Relaxed surfaces of LiGeTe2 (R-3m)

Miller indices refer to the conventional cell with roughly a = 4.2 Å, c = 20.6 Å. A slab's termination, or an adsorbate's site, needn't be the most stable one. Unless it was free, the lattice is the bulk crystal's, which may come from another functional.

A (11-26) slab (14 Ge, 14 Li and 28 Te atoms), relaxed in r2SCAN+rVV10 with the first 20 atoms held:
56
Lattice="6.9973 0 0 -2.3324 16.0666 0 0 0 26.536" pbc="T T F"
Li 2.332 3.97 11.522
Ge 3.499 7.987 11.522
Li 4.665 12.003 11.522
Ge -1.166 16.02 11.522
Te 3.499 1.407 12.368
Te 4.665 5.517 12.422
Te -1.166 9.44 12.368
Te 0 13.551 12.422
Li 5.831 2.954 13.268
Ge 0 6.971 13.268
Li 1.166 10.987 13.268
Ge 2.332 15.004 13.268
Te 0 0.391 14.114
Te 2.332 8.424 14.114
Te 1.166 4.501 14.168
Te 3.499 12.535 14.168
Li 2.332 1.938 15.014
Ge 3.499 5.955 15.014
Li 4.665 9.972 15.014
Ge -1.166 13.988 15.014
Te 0.342 4.682 6.804
Te 1.182 0.462 6.85
Ge 1.24 2.736 8.133
Ge 3.582 10.141 8.141
Li 2.357 5.966 8.195
Te 0.946 15.334 8.304
Li -1.71 14.254 8.507
Te 3.71 3.284 8.67
Te -1.129 11.499 8.669
Te 4.526 7.663 8.81
Li 6.064 5.269 9.195
Ge -0.06 9.136 9.893
Li 1.015 12.931 9.938
Ge 4.65 1.045 9.966
Te -0.005 2.61 10.479
Te 3.448 14.508 10.472
Te 2.365 10.526 10.601
Te 1.138 6.485 10.746
Te 1.195 15.49 15.79
Te -0.033 11.449 15.935
Te 4.67 3.298 16.057
Te 5.882 7.467 16.064
Ge 0.015 4.863 16.57
Li 1.317 9.044 16.598
Ge 2.393 12.839 16.643
Li 5.598 0.639 17.341
Te 4.804 14.312 17.726
Te 0.954 2.624 17.866
Te 3.461 10.476 17.867
Li 4.043 7.721 18.029
Te 1.387 6.64 18.232
Li -0.025 16.009 18.341
Ge 3.425 3.172 18.403
Ge -1.25 11.834 18.395
Te 4.322 1.226 19.732
Te 3.483 5.446 19.686

A (11-26) slab (7 Ge, 7 Li and 14 Te atoms), relaxed in r2SCAN+rVV10 with the first 12 atoms held:
28
Lattice="6.9973 0 0 2.3324 8.0333 0 0 0 25.6358" pbc="T T F"
Ge 1.166 1.985 10.622
Li 2.332 6.002 10.622
Te 3.499 3.439 11.468
Te 4.665 7.549 11.522
Ge 4.665 0.969 12.368
Li 5.831 4.986 12.368
Te 6.997 2.423 13.214
Te 8.164 6.533 13.268
Li 2.332 3.97 14.114
Ge 3.499 7.987 14.114
Te 3.499 1.407 14.96
Te 4.665 5.517 15.014
Ge 1.344 4.109 7.214
Te 3.713 5.357 7.634
Li 2.796 7.89 7.668
Te 2.438 1.701 7.835
Ge 4.666 3.073 9.048
Li 5.722 7.031 8.987
Te 5.799 0.455 9.691
Te 7.088 4.55 9.657
Ge 7.102 6.887 15.78
Li 5.757 3.052 15.991
Te 6.928 0.584 16.646
Te 8.127 4.612 17.233
Ge 3.629 5.188 17.43
Li 2.626 2.014 17.526
Te 4.794 3.326 18.646
Te 3.807 7.518 18.629

A (01-12) slab (10 Ge, 10 Li and 20 Te atoms), relaxed in r2SCAN+rVV10:
40
Lattice="7.3248 0 0 0 8.0798 0 0 0 30.8082" pbc="T T F"
Te 0.638 3.516 6.893
Te 0.638 7.556 6.893
Ge 1.101 1.477 8.57
Li 5.537 3.918 8.558
Ge 1.101 5.517 8.57
Li 5.537 7.958 8.558
Te 3.162 0.663 9.808
Te 3.162 4.703 9.808
Te 6.55 1.954 10.281
Te 6.55 5.993 10.281
Li 3.882 2.053 12.136
Li 3.882 6.093 12.136
Ge 0.425 0.01 12.19
Ge 0.425 4.05 12.19
Te 5.371 4.038 13.549
Te 5.371 8.078 13.549
Te 1.639 2.007 13.773
Te 1.639 6.047 13.773
Ge 6.519 2.013 15.387
Li 2.849 4.032 15.386
Ge 6.519 6.053 15.387
Li 2.849 8.072 15.386
Te 4.069 2.014 16.999
Te 4.069 6.054 16.999
Te 0.336 4.026 17.22
Te 0.336 8.066 17.22
Li 1.831 1.966 18.643
Ge 5.281 4.013 18.581
Li 1.831 6.006 18.643
Ge 5.281 8.053 18.581
Te 6.491 2.073 20.485
Te 6.491 6.113 20.485
Te 2.557 3.357 20.97
Te 2.557 7.397 20.97
Li 0.183 0.112 22.214
Ge 4.622 2.546 22.205
Li 0.183 4.152 22.214
Ge 4.622 6.585 22.205
Te 5.085 0.507 23.881
Te 5.085 4.547 23.881

A (10-14) slab (5 Ge, 5 Li and 10 Te atoms), relaxed in r2SCAN+rVV10:
20
Lattice="4.0399 0 0 0 8.3651 0 0 0 25.9369" pbc="T T F"
Te 0 4.681 6.917
Te 0 0.354 7.203
Li 2.02 2.527 7.222
Ge 2.02 6.613 7.412
Li 0 4.458 9.764
Ge 0 0.329 10.053
Te 2.02 2.337 10.101
Te 2.02 6.587 10.1
Te 0 0.186 12.977
Ge 2.02 2.231 12.968
Te 0 4.277 12.96
Li 2.02 6.414 12.968
Te 2.02 2.125 15.836
Te 2.02 6.241 15.836
Ge 0 4.134 15.884
Li 0 0.004 16.173
Ge 2.02 6.215 18.525
Li 2.02 1.936 18.714
Te 0 4.109 18.734
Te 0 8.147 19.02

A (1 0 -1 10) slab (7 Ge, 7 Li and 14 Te atoms), relaxed in r2SCAN+rVV10 with the first 12 atoms held:
28
Lattice="4.0399 0 0 0 13.5728 0 0 0 27.7304" pbc="T T F"
Te 2.02 9.478 11.558
Te 0 2.636 11.651
Ge 2.02 0.774 12.5
Li 0 7.56 12.5
Te 0 12.484 13.348
Te 2.02 5.643 13.441
Ge 0 3.78 14.289
Li 2.02 10.567 14.289
Te 2.02 1.918 15.138
Te 0 8.649 15.231
Li 0 0 16.079
Ge 2.02 6.786 16.079
Ge 0 5.262 7.149
Te 2.02 3.636 8.001
Ge 2.02 8.542 9.032
Li 0 1.537 9.099
Te 0 6.709 9.53
Te 2.02 13.174 9.701
Li 2.02 4.409 10.783
Ge 0 11.544 10.804
Te 0 4.942 17.009
Li 2.02 3.005 17.609
Te 2.02 12.053 17.629
Ge 0 9.521 17.857
Te 2.02 7.935 18.767
Te 0 0.31 18.897
Li 0 4.051 19.627
Te 2.02 2.216 20.237

A (21-34) slab (9 Ge, 9 Li and 18 Te atoms), relaxed in r2SCAN+rVV10 with the first 12 atoms held:
36
Lattice="7.3248 0 0 2.2281 10.4538 0 0 0 24.5402" pbc="T T F"
Li 0 0 10.988
Te 5.999 2.624 11.002
Ge 4.776 5.227 10.988
Te 3.554 7.829 10.975
Te 2.44 1.041 12.257
Li 1.114 3.666 12.27
Te 7.113 6.29 12.283
Ge 5.891 8.893 12.27
Te 3.554 4.707 13.538
Ge 4.776 2.104 13.552
Li 2.228 7.331 13.552
Te 8.227 9.956 13.565
Te 5.182 2.175 7.136
Ge 3.56 4.553 7.128
Te 1.784 7.252 7.129
Li 8.562 10.038 7.284
Te 1.808 0.116 7.86
Te 5.632 6.129 7.953
Ge 3.87 8.03 8.382
Li 7.475 2.453 8.603
Ge 3.929 1.439 9.434
Te 2.364 3.899 9.494
Li 8.144 6.493 9.649
Te 7.26 9.404 9.811
Te 4.521 8.381 14.729
Li 1.409 0.838 14.891
Te 7.189 3.432 15.046
Ge 5.624 5.892 15.106
Li 2.078 4.878 15.938
Ge 7.911 9.755 16.158
Te 3.921 1.203 16.587
Te 7.745 7.215 16.681
Li 3.219 7.747 17.256
Te 0.444 0.08 17.411
Ge 5.993 2.778 17.412
Te 4.371 5.157 17.404

A (10-17) slab (14 Ge, 14 Li and 28 Te atoms), relaxed in r2SCAN+rVV10:
56
Lattice="8.0798 0 0 -2.02 10.7171 0 0 0 30.1273" pbc="T T F"
Te 1.441 4.241 7.237
Ge 0.204 6.595 7.375
Te 5.738 5.474 7.643
Li 3.8 3.032 8.241
Li 7.402 3.229 8.509
Te 2.156 0.552 8.744
Te 6.16 0.701 8.815
Te 4.08 7.193 9.183
Ge 6.106 9.473 9.425
Ge 2.033 9.588 9.597
Li 2.013 5.132 9.839
Te 0.285 7.352 10.023
Li 6.003 5.499 10.55
Te 4.02 3.336 11.092
Te -0.026 3.363 11.188
Ge 1.984 1.404 11.608
Ge 6.057 1.409 11.591
Te 6.025 9.984 12.083
Te 2.061 10.097 12.23
Li 4.032 8.007 12.786
Li -0.008 8.064 12.852
Te 2.016 5.972 13.363
Te 6.056 5.992 13.38
Ge 4.031 4.017 13.942
Ge -0.026 4.023 14.042
Te 1.979 2.02 14.45
Te 6.058 2.022 14.457
Li 6.057 10.675 14.966
Li 4.042 0.042 15.161
Te 0.041 8.697 15.677
Te 4.041 8.695 15.67
Ge 2.046 6.694 16.085
Ge 6.069 6.7 16.185
Te 4.044 4.725 16.747
Te 0.004 4.745 16.765
Li 2.028 2.653 17.275
Li 6.068 2.71 17.341
Te -0.041 0.621 17.897
Te 4.074 0.733 18.045
Ge 0.036 9.313 18.519
Ge 4.043 9.308 18.536
Te 2.046 7.354 18.939
Te 6.08 7.381 19.035
Li 4.097 5.218 19.577
Te 1.735 3.366 20.104
Li 0.007 5.585 20.288
Ge -0.013 1.129 20.53
Ge 3.994 1.244 20.702
Te 6.02 3.524 20.944
Te 3.94 10.016 21.312
Te -0.136 10.165 21.383
Li 2.698 7.488 21.619
Li 6.299 7.685 21.886
Te 4.362 5.243 22.485
Ge 1.816 4.122 22.753
Te 0.579 6.476 22.89
